Relaxed structures from a DFT study of amorphous Mo54Si36C10; melt-quenched

They can include metastable forms, forms that only their symmetry keeps from distorting, and reference structures, such as a clean host or a free molecule. Many lattices were held, and may come from another functional. Learned potentials proposed many of the starting structures, and made any amorphous part.

A cell of the glass (14 C, 76 Mo and 50 Si atoms), relaxed in PBEsol with its volume free:
140
Lattice="12.4009 0 0 0 12.4009 0 0 0 12.4009" pbc="T T T"
C 7.515 11.872 0.259
Mo 4.545 10.415 0.444
Mo 5.624 6.584 0.511
Si 1.4 1.717 0.628
Mo 3.821 2.369 0.801
Si 9.875 5.27 0.925
Si 10.461 8.885 1.137
Mo 8.355 7.39 1.248
Mo 8.419 10.339 1.194
Mo 10.945 11.467 1.216
Mo 7.574 4.617 1.3
Mo 1.711 11.746 1.403
Mo 2.224 9.074 1.503
Si 4.182 0.104 1.697
Mo 8.466 0.727 1.688
Si 6.394 2.447 1.71
Mo 1.613 3.945 1.733
Si 0.434 7.183 1.691
Si 6.357 9.072 1.753
Si 9.497 3.055 1.896
Mo 2.883 6.288 1.935
Mo 11.76 1.701 2.104
Mo 4.783 4.464 2.345
Si 4.368 8.099 2.432
Si 11.657 4.537 2.535
Mo 12.33 9.558 2.583
Mo 10.735 6.974 2.732
C 9.396 11.583 2.688
C 3.312 2.878 2.76
Mo 6.202 11.579 2.763
Si 3.758 10.427 3.086
C 6.972 1.095 3.245
Mo 6.3 6.493 3.198
Si 8.564 5.628 3.308
Si 12.374 11.988 3.31
Mo 2.238 0.981 3.41
Mo 4.913 1.737 3.509
Si 7.961 8.581 3.482
Si 1.95 7.853 3.669
Mo 10.007 9.947 3.723
Mo 7.948 2.908 3.94
Si 0.807 3.008 3.873
Si 10.417 2.701 4.05
Mo 5.682 9.086 4.324
Mo 0.926 5.541 4.372
Mo 8.577 0.234 4.451
Mo 3.845 6.435 4.521
Mo 1.589 10.143 4.49
Si 12.029 7.987 4.631
Mo 3.128 3.695 4.681
Si 5.716 4.368 4.719
Mo 10.46 5.275 4.817
Si 9.687 7.619 4.996
Mo 12.081 1.261 5.177
Si 6.737 11.119 5.201
Mo 4.237 11.725 5.167
Si 11.023 11.492 5.341
Si 3.608 8.862 5.469
Si 5.905 7.021 5.732
C 2.628 5.548 5.85
Mo 7.96 5.581 5.785
Si 1.849 12.245 5.753
Si 4.434 1.793 5.909
C 8.258 1.779 5.913
Si 12.126 3.793 5.888
Mo 1.549 7.528 6.164
Mo 7.895 8.749 6.199
Si 1.937 2.243 6.315
Si 8.903 10.899 6.278
Mo 9.72 3.248 6.414
Mo 10.962 9.246 6.495
Mo 6.931 3.313 6.708
Mo 6.834 0.625 6.985
Mo 4.271 4.382 6.992
C 9.847 5.477 6.952
Mo 9.812 0.647 7.081
Mo 11.796 6.565 7.227
Mo 1.491 4.681 7.341
Mo 2.747 10.025 7.426
Mo 0.071 11.59 7.363
Mo 3.63 6.833 7.523
Si 9.479 7.401 7.542
Mo 5.465 8.845 7.465
Si 4.959 11.284 7.466
Mo 12.294 2.158 7.814
Si 0.561 9.125 7.857
Mo 2.954 0.327 7.961
Si 6.423 6.439 7.95
Si 5.18 2.279 8.187
C 1.537 6.66 8.273
Mo 11.059 4.332 8.439
Si 7.024 10.439 8.408
Mo 8.306 4.841 8.493
C 3.836 8.562 8.736
Mo 9.525 10.48 8.695
Mo 2.777 2.832 8.808
Si 9.474 2.408 8.869
Si 8.172 0.139 9.099
C 0.761 3.703 9.219
Si 11.11 0.226 9.275
Mo 5.538 4.56 9.32
Mo 7.904 8.106 9.258
Mo 5.538 0.213 9.493
Mo 11.268 8.43 9.472
Si 1.179 0.908 9.568
Mo 1.133 10.852 9.657
Mo 7.223 2.387 9.837
Mo 2.98 5.506 9.801
Mo 0.279 5.818 9.781
Si 9.924 6.374 9.805
Mo 2.032 8.136 9.775
Mo 4.065 10.321 9.812
Mo 5.096 7.395 10.074
C 7.454 4.36 10.414
Si 11.811 2.745 10.493
Si 4.449 2.404 10.641
Si 11.095 10.694 10.758
C 0.237 7.656 10.876
Mo 9.701 3.99 11.006
C 4.739 5.526 11.043
Mo 6.947 10.709 10.968
Mo 3.089 0.353 11.203
Mo 1.696 3.429 11.193
C 5.02 11.585 11.23
Mo 7.873 6.181 11.251
Mo 9.28 9.026 11.311
Mo 9.22 12.161 11.396
Mo 12.34 0.366 11.613
Si 6.807 8.44 11.709
Si 2.364 10.332 11.684
Mo 5.921 3.911 11.952
Mo 10.947 6.922 11.971
Si 3.603 7.966 12.024
Mo 1.507 6.429 12.102
Mo 0.16 9.3 12.073
Mo 6.041 0.809 12.173
Si 8.08 2.45 12.183
Si 12.146 4.569 12.264
Si 3.499 4.798 12.349
Si 10.437 1.754 12.35

A cell of the glass (14 C, 76 Mo and 50 Si atoms), relaxed in PBEsol with its volume free:
140
Lattice="12.451 0 0 0 12.451 0 0 0 12.451" pbc="T T T"
Si 0.188 2.132 0.092
Mo 11.618 12.039 0.093
Si 7.758 2.907 0.177
Mo 5.053 9.305 0.17
Mo 9.334 0.919 0.307
Mo 0.701 9.289 0.275
Mo 10.359 3.41 0.421
Mo 5.544 4.234 0.638
Si 0.359 4.816 0.63
Si 2.862 5.001 0.735
Mo 7.147 6.935 0.737
Si 9.147 5.57 0.759
Mo 1.935 0.487 0.881
Si 4.047 2.154 1.193
Mo 9.786 7.93 1.187
Mo 6.32 1.278 1.264
Si 2.926 10.286 1.286
Mo 3.058 7.58 1.554
Mo 9.407 10.777 1.612
Mo 6.251 11.148 1.74
Mo 1.799 3.026 1.858
Mo 12.428 7.032 1.85
Si 7.614 9.035 1.898
C 9.41 4.248 2.138
C 11.329 11.773 2.103
Si 5.364 6.295 2.168
Mo 11.752 1.539 2.32
Si 4.156 0.017 2.449
Si 8.079 0.077 2.615
Mo 0.883 11.405 2.562
Mo 8.926 2.28 2.669
Mo 11.415 9.474 2.749
Si 1.47 8.886 2.77
Si 5.893 3.189 2.876
Si 12.296 4.519 2.881
Mo 5.512 8.664 3.013
Mo 3.764 4.755 3.128
Mo 7.686 4.953 3.116
Si 10.336 6.43 3.158
Si 1.464 1.244 3.604
Si 1.6 6.156 3.558
C 9.597 10.015 3.65
Mo 3.781 2.155 3.889
Mo 10.406 12.111 3.945
C 10.569 1.867 3.987
Si 3.662 7.254 3.959
Mo 8.412 7.994 4.011
Si 5.129 10.895 4.011
Mo 10.258 4.051 4.107
Mo 6.165 0.831 4.194
Si 1.627 3.643 4.323
Mo 7.765 10.764 4.344
Si 12.047 7.621 4.514
Si 7.572 2.821 4.593
Mo 5.884 6.383 4.704
C 7.983 6.174 4.828
Mo 3.043 12.042 4.771
Si 3.285 9.574 4.86
Mo 0.759 9.858 4.884
Si 0.422 12.238 5.247
Mo 12.21 2.155 5.367
Mo 5.421 3.618 5.405
Si 6.336 8.987 5.421
Mo 10.427 9.525 5.501
Mo 0.113 5.196 5.599
Mo 3.184 5.193 5.558
Mo 9.431 1.764 5.737
Mo 10.029 6.488 5.739
Mo 1.868 7.547 5.782
Mo 7.974 4.592 6.076
Si 7.458 0.048 6.236
Mo 2.629 2.223 6.153
C 8.911 8.352 6.156
Si 9.87 11.7 6.413
Mo 4.34 7.912 6.459
Si 10.62 3.946 6.621
Mo 5.278 10.94 6.621
Mo 5.331 1.484 6.889
Mo 7.348 7.19 6.865
Si 5.32 5.651 7.013
Mo 8.029 10.135 7.146
Si 12.167 10.608 7.081
Si 3.394 0.002 7.22
Mo 2.287 10.112 7.19
Mo 12.257 8.039 7.253
Si 11.222 1.471 7.534
Si 3.929 3.788 7.613
Si 1.505 5.706 7.578
C 10.981 6.298 7.588
Mo 0.964 0.32 7.672
Si 8.409 2.82 7.815
Mo 0.639 3.299 7.955
Mo 9.645 7.924 8.094
Mo 9.024 0.426 8.369
Mo 9.291 5.216 8.446
Si 4.246 9.369 8.448
Si 6.627 11.869 8.501
Mo 6.328 3.963 8.552
Mo 2.224 7.787 8.723
Mo 3.147 1.847 8.943
Si 6.713 1.609 9.129
Si 10.89 3.437 9.11
Mo 4.969 7.042 9.097
Si 7.49 8.645 9.096
Si 7.314 6.272 9.222
Si 11.323 12.106 9.197
C 0.339 8.177 9.302
Mo 0.623 10.297 9.445
Mo 11.879 6.268 9.45
Mo 3.15 11.536 9.589
Mo 2.593 4.979 9.695
C 1.675 2.98 9.807
Si 11.088 8.814 9.772
Mo 9.144 10.474 9.798
Mo 5.857 10.162 10.079
Mo 8.747 2.688 10.329
Mo 0.84 0.929 10.397
C 3.182 7.01 10.375
C 3.966 0.951 10.581
Si 4.852 4.366 10.578
Si 10.886 1.563 10.847
Mo 0.14 3.863 10.826
Mo 9.124 7.378 10.792
Si 10.112 4.971 10.923
Si 6.433 7.744 11.046
C 3.935 10.174 11.034
Mo 7.549 12.37 10.975
Mo 5.586 2.135 11.217
Mo 7.413 4.961 11.315
Mo 2.853 2.663 11.536
Si 2.767 8.701 11.487
Si 1.647 11.261 11.551
Mo 1.486 6.506 11.7
Mo 4.454 6.506 11.91
Si 11.555 7.294 11.9
C 9.327 11.401 11.855
Mo 7.892 9.696 11.998
Mo 10.71 9.722 11.961
C 6.249 11.065 12.034
Mo 4.294 12.096 12.176

A cell of the glass (14 C, 76 Mo and 50 Si atoms), relaxed in PBEsol with its volume free:
140
Lattice="12.4522 0 0 0 12.4522 0 0 0 12.4522" pbc="T T T"
Si 3.929 4.784 0.337
Mo 1.887 3.222 0.465
Si 11.938 4.097 0.652
Mo 8.907 6.683 0.758
Mo 5.136 2.696 1.017
Mo 4.533 7.131 1.005
Si 8.105 9.882 0.985
Mo 10.59 10.885 1.027
Mo 9.829 1.654 1.086
Si 1.726 5.677 1.305
Si 7.235 1.283 1.4
Mo 2.399 9.01 1.397
C 0.699 7.856 1.595
Si 2.503 11.449 1.622
C 9.749 5.116 1.723
Si 0.228 12.019 1.711
Si 4.323 0.418 1.835
Si 12.374 1.97 1.786
Mo 11.63 6.404 1.865
Si 6.808 6.283 2.028
Si 9.916 8.536 1.967
Mo 7.903 3.96 2.071
Si 4.873 9.548 2.087
Mo 6.508 11.477 2.267
Si 8.891 12.146 2.258
Mo 12.2 9.472 2.497
Si 3.136 3.209 2.682
Mo 10.486 3.494 2.711
C 6.387 2.726 2.793
Mo 5.203 4.614 2.814
Mo 7.073 8.506 2.781
Mo 1.936 1.092 3.04
Mo 0.806 4.213 3.078
Mo 9.165 6.317 3.369
Mo 11.073 0.281 3.534
Si 4.972 7.032 3.454
Mo 1.212 7.284 3.628
Mo 8.072 1.618 3.729
Mo 4.914 1.74 3.845
Si 2.985 5.36 3.805
Mo 9.389 10.215 3.765
Mo 1.383 10.788 3.79
Si 3.102 8.95 3.87
Mo 4.176 11.262 3.91
Si 11.297 5.281 4.317
Mo 10.926 7.955 4.342
Mo 7.027 6.023 4.628
C 0.368 8.947 4.62
Si 7.03 10.281 4.598
Si 6.565 3.535 4.866
Si 0.575 0.403 5.044
Si 10.34 2.146 4.978
Mo 8.957 4.127 4.97
Mo 5.146 8.637 5.216
Si 9.27 12.281 5.206
Si 6.258 0.298 5.296
Mo 2.43 3.12 5.329
Mo 11.529 10.47 5.278
Si 3.143 0.61 5.387
Si 0.929 5.285 5.356
Mo 8.223 8.239 5.488
Si 2.963 7.213 5.588
C 5.521 10.909 5.613
Mo 4.609 5.346 5.738
Si 0.176 2.653 6.191
Mo 9.97 6.304 6.195
Si 1.416 10.811 6.284
Mo 5.02 2.472 6.426
Mo 0.374 7.684 6.494
Mo 8.138 1.507 6.816
Mo 3.785 10.838 6.842
Mo 11.076 0.561 6.864
C 3.589 3.866 6.935
Si 10.546 8.677 6.885
Si 6.45 6.966 7.012
Mo 9.133 10.672 7.045
Mo 10.551 3.492 7.21
Mo 7.389 4.622 7.242
Mo 1.497 0.678 7.342
Mo 6.34 9.638 7.302
C 2.201 7.52 7.38
Mo 2.164 5.335 7.464
Si 4.197 0.56 7.823
Si 12.017 5.659 7.848
Si 7.131 11.895 7.793
C 9.837 1.708 8.043
Mo 4.154 7.381 7.961
Si 2.162 9.317 8.034
Mo 12.121 10.549 7.987
Mo 8.505 7.873 8.215
Mo 4.811 4.822 8.42
Si 9.498 5.47 8.415
Mo 2.841 2.687 8.486
Si 6.267 2.699 8.492
Si 0.443 3.495 8.454
C 4.36 9.477 8.46
Si 10.125 9.735 9.167
Si 12.409 0.326 9.254
Mo 8.802 2.971 9.334
Mo 9.864 0.001 9.375
Mo 11.364 7.56 9.35
Mo 1.628 6.986 9.508
Mo 5.121 11.164 9.46
Mo 2.289 11.592 9.515
Mo 5.938 8.43 9.607
Mo 6.973 0.806 9.784
Mo 7.834 10.304 9.76
Si 6.759 4.574 9.986
Si 0.697 9.399 9.955
Si 4.031 0.972 10.15
Mo 11.075 4.474 10.081
Si 2.652 4.6 10.131
C 7.907 8.176 10.284
Mo 3.335 9.03 10.399
Mo 8.62 6.194 10.531
C 8.754 1.212 10.685
Mo 4.569 6.273 10.709
C 1.138 0.081 10.843
Si 0.584 2.938 10.791
Mo 4.751 3.189 10.833
C 6.648 11.521 10.97
Si 10.425 2.231 11.085
Si 11.069 10.91 11.099
Mo 0.587 5.564 11.477
C 4.944 8.191 11.515
Mo 9.518 8.921 11.54
Si 10.806 6.604 11.651
Mo 7.542 2.555 11.804
Si 3.621 11.104 11.751
Mo 12.045 0.703 11.952
Si 2.396 7.272 11.988
Mo 1.085 10.742 12.048
Mo 8.328 12.046 12.035
Mo 5.545 0.425 12.105
Mo 6.876 7.642 12.09
Mo 5.74 10.062 12.121
Mo 2.577 0.831 12.208
Mo 12.317 8.483 12.196
Mo 9.413 4.195 12.268
Mo 6.529 5.096 12.356
